Relaxed crystal structures

Fe3S (I-4), relaxed in r2SCAN:
{"group": "I-4", "cell": {"a": 9.036, "c": 4.81}, "sites": [["Fe", "8g", 0.0397, 0.1549, 0.2189], ["Fe", "8g", 0.082, 0.6025, 0.027], ["Fe", "8g", 0.1653, 0.7187, 0.4952], ["S", "8g", 0.0515, 0.2039, 0.7376]]}
